Relaxed structures: F-43m AlSb(110) on P42/mnm TiO2(110)

3 cells of AlSb(110) on 4 of TiO2(110), with [001] along [001]; the film is strained by −0.8% and −4.1% in the plane and +2.0% along its normal. The learned potential PET-MAD placed the film on the substrate, for up to three pairs of terminations. DFT then relaxed up to 6 Å on each side of the interface, with the rest of the substrate held and the rest of the film rigid, and the same atoms of each slab alone.

The strained slab of F-43m AlSb(110) alone (33 Al and 33 Sb atoms), relaxed in r2SCAN+rVV10:
66
Lattice="5.9148 0 0 0 12.9754 0 0 0 35.84" pbc="T T F"
Sb 5.378 3.653 6.506
Sb 5.378 7.978 6.506
Sb 5.378 12.303 6.506
Al 4.122 1.49 7.32
Al 4.122 5.815 7.321
Al 4.122 10.141 7.32
Al 0.642 3.652 8.916
Al 0.642 7.977 8.916
Al 0.642 12.302 8.916
Sb 2.17 1.489 9.074
Sb 2.17 5.815 9.074
Sb 2.17 10.14 9.074
Sb 5.17 3.649 11.216
Sb 5.17 7.974 11.216
Sb 5.17 12.3 11.216
Al 3.652 1.487 11.281
Al 3.652 5.812 11.281
Al 3.652 10.137 11.281
Sb 2.181 1.481 13.471
Al 0.676 3.644 13.471
Sb 2.181 5.806 13.471
Al 0.676 7.97 13.471
Sb 2.181 10.131 13.471
Al 0.676 12.295 13.471
Al 3.634 1.482 15.695
Sb 5.138 3.644 15.695
Al 3.634 5.807 15.695
Sb 5.138 7.969 15.695
Al 3.634 10.132 15.695
Sb 5.138 12.294 15.695
Sb 2.181 1.481 17.919
Al 0.676 3.644 17.92
Sb 2.181 5.806 17.919
Al 0.676 7.97 17.92
Sb 2.181 10.131 17.919
Al 0.676 12.295 17.92
Al 3.634 1.482 20.144
Sb 5.138 3.644 20.143
Al 3.634 5.807 20.144
Sb 5.138 7.969 20.143
Al 3.634 10.132 20.144
Sb 5.138 12.294 20.143
Sb 2.181 1.481 22.368
Al 0.676 3.644 22.368
Sb 2.181 5.806 22.368
Al 0.676 7.97 22.368
Sb 2.181 10.131 22.368
Al 0.676 12.295 22.368
Al 3.659 1.489 24.558
Sb 5.171 3.652 24.619
Al 3.659 5.814 24.558
Sb 5.171 7.977 24.619
Al 3.659 10.14 24.558
Sb 5.171 12.302 24.619
Sb 2.174 1.496 26.753
Sb 2.174 5.821 26.753
Sb 2.174 10.146 26.753
Al 0.647 3.659 26.923
Al 0.647 7.985 26.923
Al 0.647 12.31 26.923
Al 4.134 1.494 28.493
Al 4.134 5.819 28.493
Al 4.134 10.144 28.493
Sb 5.37 3.656 29.317
Sb 5.37 7.981 29.317
Sb 5.37 12.306 29.317
